Relaxed surfaces of Rb3Cu5Se5 (C2221)

Miller indices refer to the conventional cell with roughly a = 6.9 Å, b = 19.6 Å, c = 11.2 Å. A slab's termination, or an adsorbate's site, needn't be the most stable one. Unless it was free, the lattice is the bulk crystal's, which may come from another functional.

A (130) slab (30 Cu, 18 Rb and 30 Se atoms), relaxed in PBEsol with the first 36 atoms held:
78
Lattice="11.2789 0 0 0 14.2826 0 0 0 30.9753" pbc="T T F"
Se 5.256 7.793 12.423
Cu 0.14 7.977 12.515
Rb 8.459 6.167 12.616
Cu 5.734 13.885 12.705
Se 11.029 13.976 12.888
Se 5.39 11.699 13.332
Cu 0.094 11.79 13.515
Rb 2.82 5.226 13.604
Cu 5.78 3.415 13.705
Se 10.895 3.6 13.797
Rb 2.82 9.492 14.123
Se 5.889 1.218 14.339
Cu 11.184 1.405 14.422
Cu 5.639 7.307 14.643
Rb 2.82 13.808 14.591
Se 0 7.41 14.742
Se 6.023 5.113 15.238
Cu 11.139 5.214 15.417
Cu 5.499 11.173 15.558
Se 0.384 11.274 15.737
Se 5.639 8.977 16.233
Cu 0 9.08 16.332
Rb 8.459 2.579 16.385
Cu 5.545 0.699 16.553
Se 0.25 0.887 16.636
Rb 8.459 6.895 16.852
Se 5.256 12.787 17.178
Cu 0.14 12.972 17.271
Rb 8.459 11.161 17.371
Cu 5.734 4.597 17.46
Se 11.029 4.688 17.643
Se 5.39 2.411 18.087
Cu 0.094 2.503 18.27
Rb 2.82 10.22 18.359
Cu 5.78 8.41 18.46
Se 10.895 8.594 18.552
Se 4.613 6.725 8.499
Rb 2.978 13.701 8.582
Se 11.212 12.712 8.965
Rb 2.814 4.138 9.308
Rb 1.664 8.979 9.414
Se 4.832 10.714 9.386
Cu 4.967 8.483 9.844
Se 0.208 2.314 10.061
Rb 8.206 11.624 10.287
Se 5.696 0.189 10.364
Cu 0.101 0.102 10.585
Cu 5.11 6.214 10.686
Cu 5.068 12.338 10.985
Se 0.515 6.235 11.082
Cu 0.161 12.037 11.103
Se 5.74 4.131 11.489
Cu 0.137 4.037 11.559
Rb 8.592 1.877 11.669
Cu 5.181 10.011 11.689
Cu 5.322 1.891 11.855
Se 10.812 10.086 12.084
Se 5.172 6.301 18.891
Cu 10.961 0.214 19.12
Rb 2.952 0.227 19.306
Cu 10.82 6.376 19.286
Cu 5.776 12.35 19.416
Se 0.101 12.256 19.486
Cu 5.801 4.35 19.872
Se 6.155 10.152 19.893
Cu 10.708 4.049 19.991
Cu 10.75 10.173 20.289
Cu 5.74 2.002 20.39
Se 0.056 1.915 20.612
Rb 2.566 4.763 20.688
Se 5.848 14.073 20.914
Cu 10.606 7.904 21.131
Se 10.471 5.673 21.589
Rb 7.303 7.408 21.562
Rb 8.453 12.249 21.667
Se 5.572 3.675 22.01
Rb 8.618 2.686 22.393
Se 10.252 9.662 22.476

A (021) slab (20 Cu, 12 Rb and 20 Se atoms), relaxed in PBEsol with the first 19 atoms held:
52
Lattice="6.8962 0 0 3.4481 14.9733 0 0 0 29.9097" pbc="T T F"
Se 4.5 14.774 12.207
Cu 9.099 14.703 12.362
Se 2.403 8.044 12.87
Cu 4.69 7.901 13.076
Rb 3.448 11.575 13.21
Se 4.493 1.24 13.652
Cu 2.206 1.017 13.767
Rb 3.448 4.802 14.028
Cu 8.141 9.119 14.541
Se 5.844 9.282 14.492
Se 1.081 2.229 15.368
Cu 5.672 2.229 15.368
Se 2.396 10.15 16.245
Cu 4.693 10.313 16.195
Rb 6.896 14.63 16.709
Cu 2.206 3.441 16.97
Se 4.493 3.218 17.084
Rb 6.896 7.857 17.526
Cu 8.138 11.531 17.661
Se 7.914 10.451 7.978
Se 5.938 3.609 8.679
Cu 6.513 11.868 9.04
Rb 3.487 8.307 9.135
Cu 8.993 11.954 9.319
Cu 7.353 5.014 9.724
Rb 3.387 1.559 9.76
Se 4.35 11.681 9.82
Cu 4.886 5.091 10.055
Se 2.608 4.936 10.517
Cu 5.635 13.281 10.869
Se 7.949 13.365 10.872
Rb 6.935 9.827 11.329
Cu 8.167 6.494 11.564
Se 5.849 6.551 11.608
Rb 6.885 3.038 12.128
Se 5.846 11.402 17.865
Rb 6.863 1.333 18.537
Cu 5.577 4.678 18.547
Se 7.884 4.548 18.599
Se 9.321 12.794 19.195
Cu 4.73 12.946 19.205
Rb 3.527 9.38 19.478
Se 4.167 6.101 19.656
Cu 1.87 6.208 19.982
Se 6.093 14.518 20.208
Cu 6.327 6.372 20.285
Cu 8.387 14.361 20.674
Rb 3.312 2.892 20.926
Cu 3.959 14.487 21.038
Se 7.739 7.958 21.073
Rb 7.031 11.272 21.256
Se 5.953 0.917 22.029
